Relaxed structures: C2/m Gd3BiO3(100) on Fd-3m Si(100)

1 cell of Gd3BiO3(100) on 3 of Si(100), with [010] along [011]; the film is strained by −2.3% and −2.4% in the plane and +1.7% along its normal. The learned potential PET-MAD placed the film on the substrate, for up to three pairs of terminations. DFT then relaxed up to 6 Å on each side of the interface, with the rest of the substrate held and the rest of the film rigid, and the same atoms of each slab alone.

The interface (8 Bi, 24 Gd, 6 H, 24 O and 51 Si atoms), relaxed in r2SCAN+rVV10:
113
Lattice="3.8403 0 0 0 11.5209 0 0 0 60.48" pbc="T T F"
H 1.923 1.66 7.026
H 1.923 5.5 7.026
H 1.923 9.34 7.026
H 1.915 3.691 8.175
H 1.915 7.531 8.175
H 1.915 11.371 8.175
Si 1.92 2.223 8.399
Si 1.92 6.063 8.399
Si 1.92 9.904 8.399
Si 3.839 1.896 9.691
Si 3.839 5.736 9.691
Si 3.839 9.576 9.691
Si 0 3.818 11.047
Si 0 7.658 11.047
Si 0 11.498 11.047
Si 1.92 0.002 12.403
Si 1.92 3.842 12.403
Si 1.92 7.683 12.403
Si 1.92 1.92 13.758
Si 1.92 5.76 13.758
Si 1.92 9.601 13.758
Si 0 1.92 15.115
Si 0 5.76 15.115
Si 0 9.601 15.115
Si 0 0 16.473
Si 0 3.84 16.473
Si 0 7.681 16.473
Si 1.92 0 17.831
Si 1.92 3.84 17.831
Si 1.92 7.681 17.831
Si 1.92 1.92 19.189
Si 1.92 5.76 19.189
Si 1.92 9.601 19.189
Si 0 1.92 20.546
Si 0 5.76 20.546
Si 0 9.601 20.546
Si 0 0 21.904
Si 0 3.84 21.904
Si 0 7.681 21.904
Si 1.92 0 23.262
Si 1.92 3.84 23.262
Si 1.92 7.681 23.262
Si 1.92 1.92 24.62
Si 1.92 5.76 24.62
Si 1.92 9.601 24.62
Si 3.84 1.972 25.967
Si 3.839 5.735 26.035
Si 0.006 9.556 25.955
Si 3.833 11.518 27.193
Si 3.835 7.679 27.389
Si 3.832 3.819 27.47
Si 1.918 0.055 28.499
Si 1.913 7.765 28.787
Si 1.908 3.747 28.894
Si 2.605 1.685 30
Si 1.939 9.827 29.991
Si 1.874 5.8 30.152
O 1.821 1.194 31.509
Bi 3.755 5.912 32.218
Gd 3.777 0.228 32.319
Gd 1.808 3.276 32.454
Gd 1.846 8.49 32.514
O 3.77 9.52 33.04
O 3.742 2.368 33.174
O 1.827 3.768 34.638
O 1.842 8.151 34.847
Gd 1.836 5.912 35.13
Bi 1.838 0.249 35.341
Gd 3.762 9.321 35.317
Gd 3.748 2.825 35.41
O 3.753 5.591 36.139
O 3.761 9.196 37.593
Bi 1.836 2.894 38.248
Gd 3.76 0.075 38.268
Gd 3.76 5.43 38.367
Gd 1.839 8.754 38.684
O 1.839 6.493 38.781
O 1.841 10.864 39.118
O 3.76 0.706 40.487
O 3.761 5.077 40.813
Gd 3.759 2.815 40.914
Gd 1.839 6.14 41.233
Gd 1.839 11.494 41.336
Bi 3.76 8.678 41.351
O 1.839 2.38 42.006
O 1.84 6.112 43.485
Bi 3.756 11.331 44.139
Gd 1.84 8.511 44.159
Gd 1.84 2.346 44.258
Gd 3.76 5.67 44.575
O 3.759 3.409 44.672
O 3.761 7.78 45.009
O 1.84 9.142 46.378
O 1.841 1.992 46.704
Gd 1.839 11.251 46.805
Gd 3.759 3.055 47.124
Bi 1.84 5.593 47.243
Gd 3.759 8.409 47.227
O 3.76 10.816 47.897
O 3.76 2.992 49.366
Gd 3.759 5.507 49.972
Bi 1.837 8.252 49.992
Gd 3.759 10.714 50.121
Gd 1.838 2.595 50.471
O 1.839 0.308 50.644
O 1.841 4.729 50.779
O 3.759 6.053 52.172
O 3.759 10.46 52.553
Gd 3.76 8.172 52.758
Gd 1.839 0.063 52.87
Gd 1.839 5.354 52.907
Bi 3.757 2.578 53.384
O 1.841 7.521 53.594

The strained slab of C2/m Gd3BiO3(100) alone (8 Bi, 24 Gd and 24 O atoms), relaxed in r2SCAN+rVV10:
56
Lattice="3.8403 0 0 0 11.5209 0 0 0 35.84" pbc="T T F"
O 1.859 0.966 6.936
Bi 3.779 5.839 7.385
Gd 1.859 3.16 7.681
Gd 1.859 8.291 7.729
Gd 3.779 0.269 7.793
O 3.779 9.485 8.024
O 3.779 2.384 8.45
O 1.859 3.697 9.85
O 1.859 8.132 9.962
Gd 1.859 5.846 10.204
Gd 3.78 9.264 10.486
Bi 1.859 0.194 10.608
Gd 3.779 2.868 10.673
O 3.779 5.481 11.317
O 3.781 9.146 12.768
Gd 3.78 0.025 13.442
Bi 1.857 2.845 13.422
Gd 3.78 5.38 13.54
Gd 1.86 8.704 13.858
O 1.859 6.443 13.955
O 1.861 10.814 14.292
O 3.781 0.656 15.661
O 3.781 5.027 15.987
Gd 3.779 2.765 16.088
Gd 1.859 6.09 16.407
Bi 3.781 8.628 16.525
Gd 1.859 11.444 16.51
O 1.86 2.33 17.18
O 1.861 6.062 18.659
Gd 1.86 8.461 19.333
Bi 3.777 11.281 19.313
Gd 1.86 2.296 19.432
Gd 3.78 5.62 19.75
O 3.779 3.359 19.846
O 3.781 7.73 20.183
O 1.86 9.092 21.552
O 1.861 1.942 21.878
Gd 1.859 11.201 21.979
Gd 3.78 3.005 22.298
Bi 1.861 5.543 22.417
Gd 3.78 8.359 22.401
O 3.78 10.766 23.072
O 3.78 2.942 24.54
Gd 3.78 5.457 25.146
Bi 1.857 8.202 25.166
Gd 3.779 10.664 25.295
Gd 1.858 2.545 25.645
O 1.859 0.258 25.818
O 1.861 4.679 25.953
O 3.779 6.003 27.346
O 3.78 10.41 27.727
Gd 3.781 8.122 27.932
Gd 1.859 0.013 28.044
Gd 1.859 5.304 28.081
Bi 3.777 2.528 28.558
O 1.861 7.471 28.768
